Relaxed structures: Fm-3m SrF2(110) on P21/c LaTaO4(100)

2 cells of SrF2(110) on 1 of LaTaO4(100), with [001] along [010]; the film is strained by −3.7% and −4.5% in the plane and +3.7% along its normal. The learned potential PET-MAD placed the film on the substrate, for up to three pairs of terminations. DFT then relaxed up to 6 Å on each side of the interface, with the rest of the substrate held and the rest of the film rigid, and the same atoms of each slab alone.

The interface (36 F, 12 La, 48 O, 18 Sr and 12 Ta atoms), relaxed in r2SCAN+rVV10:
126
Lattice="5.5612 0 0 0 7.7989 0 0 0 53.76" pbc="T T F"
O 0.044 1.826 7.126
O 2.738 5.723 7.126
O 2.841 1.549 7.442
O 5.502 5.449 7.442
La 4.105 3.585 7.738
La 4.237 7.484 7.746
Ta 1.314 1.712 8.553
O 1.811 3.674 8.647
Ta 1.468 5.61 8.554
O 0.972 7.573 8.644
O 5.115 2.254 9.575
O 3.227 6.155 9.576
O 2.341 1.475 10.286
O 0.441 5.376 10.286
O 4.637 0.027 11.176
Ta 4.073 1.917 11.195
O 3.706 3.927 11.177
Ta 4.27 5.817 11.196
La 1.271 0.104 12.505
O 5.506 2.197 12.456
La 1.509 4.004 12.505
O 2.836 6.096 12.456
O 2.873 1.884 12.798
O 5.469 5.783 12.798
O 0.092 0.253 14.549
O 2.689 4.153 14.549
La 4.052 2.033 14.842
La 4.29 5.932 14.842
O 0.056 3.839 14.891
O 2.725 7.739 14.891
Ta 1.301 0.177 16.154
O 1.86 2.111 16.159
Ta 1.479 4.077 16.154
O 0.921 6.011 16.159
O 5.09 0.714 17.003
O 3.252 4.613 17.003
O 0.471 3.814 17.81
O 2.31 7.713 17.81
Ta 4.082 0.451 18.66
O 3.702 2.416 18.654
Ta 4.26 4.35 18.66
O 4.64 6.316 18.654
O 5.506 0.688 19.922
O 2.836 4.587 19.922
La 1.509 2.494 19.971
La 1.271 6.394 19.971
O 2.873 0.375 20.264
O 5.469 4.274 20.264
O 2.689 2.643 22.015
O 0.092 6.543 22.015
La 4.052 0.524 22.308
La 4.29 4.423 22.308
O 0.056 2.33 22.357
O 2.725 6.23 22.357
O 1.872 0.603 23.629
Ta 1.479 2.571 23.618
O 0.909 4.502 23.629
Ta 1.302 6.471 23.618
O 3.245 3.129 24.479
O 5.097 7.028 24.478
O 0.455 2.275 25.256
O 2.325 6.175 25.256
O 3.7 0.94 26.132
Ta 4.275 2.883 26.134
O 4.641 4.84 26.132
Ta 4.067 6.782 26.134
La 1.498 1.033 27.43
O 2.829 3.091 27.402
La 1.282 4.932 27.43
O 5.513 6.99 27.401
O 5.515 2.839 27.68
O 2.827 6.738 27.679
F 2.715 1.066 29.618
F 0.064 4.966 29.617
F 0.094 0.975 29.7
Sr 4.178 2.978 29.7
F 2.685 4.875 29.7
Sr 4.162 6.877 29.701
Sr 1.38 1.022 31.803
F 2.824 2.956 31.827
F 5.512 2.987 31.797
Sr 1.397 4.921 31.802
F 2.827 6.886 31.797
F 5.515 6.856 31.828
F 0.046 1.027 33.914
F 2.729 1.018 33.924
Sr 4.166 2.972 33.922
F 0.047 4.917 33.923
F 2.73 4.927 33.914
Sr 4.171 6.872 33.922
Sr 1.388 1.024 36.031
F 2.824 2.974 36.03
F 5.512 2.973 36.03
Sr 1.388 4.923 36.031
F 2.824 6.873 36.03
F 5.512 6.872 36.03
F 0.043 1.024 38.147
F 2.731 1.023 38.147
Sr 4.168 2.973 38.147
F 0.043 4.923 38.147
F 2.731 4.922 38.147
Sr 4.168 6.873 38.147
Sr 1.388 1.024 40.264
F 2.824 2.974 40.263
F 5.512 2.973 40.263
Sr 1.388 4.923 40.264
F 2.824 6.873 40.263
F 5.512 6.872 40.263
F 0.051 1.022 42.389
F 2.727 1.022 42.389
Sr 4.169 2.973 42.362
F 0.051 4.922 42.389
F 2.727 4.921 42.389
Sr 4.169 6.872 42.362
Sr 1.387 1.02 44.549
F 2.828 2.97 44.476
F 5.508 2.97 44.474
Sr 1.387 4.92 44.549
F 2.828 6.87 44.476
F 5.508 6.87 44.474
Sr 4.169 2.969 46.48
Sr 4.169 6.868 46.48
F 2.792 1.018 46.612
F 5.549 1.019 46.611
F 2.792 4.918 46.612
F 5.549 4.918 46.611

The strained slab of Fm-3m SrF2(110) alone (36 F and 18 Sr atoms), relaxed in r2SCAN+rVV10:
54
Lattice="5.5612 0 0 0 7.7989 0 0 0 30.24" pbc="T T F"
F 2.791 1.022 6.652
F 5.548 1.022 6.654
F 2.793 4.922 6.659
F 5.548 4.92 6.654
Sr 4.167 2.971 6.789
Sr 4.171 6.869 6.787
Sr 1.386 1.026 8.713
Sr 1.389 4.926 8.719
F 2.824 2.971 8.792
F 5.508 2.975 8.794
F 2.829 6.875 8.791
F 5.511 6.874 8.793
F 0.051 1.027 10.882
F 2.725 1.025 10.882
Sr 4.166 2.974 10.909
F 0.048 4.926 10.882
F 2.726 4.927 10.88
Sr 4.167 6.877 10.907
Sr 1.385 1.028 13.006
F 2.821 2.978 13.006
F 5.509 2.977 13.006
Sr 1.385 4.928 13.006
F 2.821 6.878 13.006
F 5.509 6.877 13.006
F 0.041 1.029 15.122
F 2.728 1.027 15.122
Sr 4.165 2.978 15.123
F 0.041 4.928 15.122
F 2.728 4.927 15.122
Sr 4.165 6.877 15.123
Sr 1.385 1.028 17.239
F 2.821 2.978 17.239
F 5.509 2.977 17.239
Sr 1.385 4.928 17.239
F 2.821 6.878 17.239
F 5.509 6.877 17.239
Sr 4.166 2.977 19.337
Sr 4.166 6.877 19.337
F 0.049 1.027 19.364
F 2.724 1.027 19.364
F 0.049 4.926 19.364
F 2.724 4.926 19.364
F 5.506 2.975 21.449
F 5.506 6.874 21.449
Sr 1.385 1.025 21.524
F 2.826 2.975 21.451
Sr 1.385 4.924 21.524
F 2.826 6.874 21.451
Sr 4.166 2.973 23.455
Sr 4.166 6.872 23.455
F 2.789 1.023 23.588
F 5.546 1.024 23.586
F 2.789 4.923 23.588
F 5.546 4.923 23.586
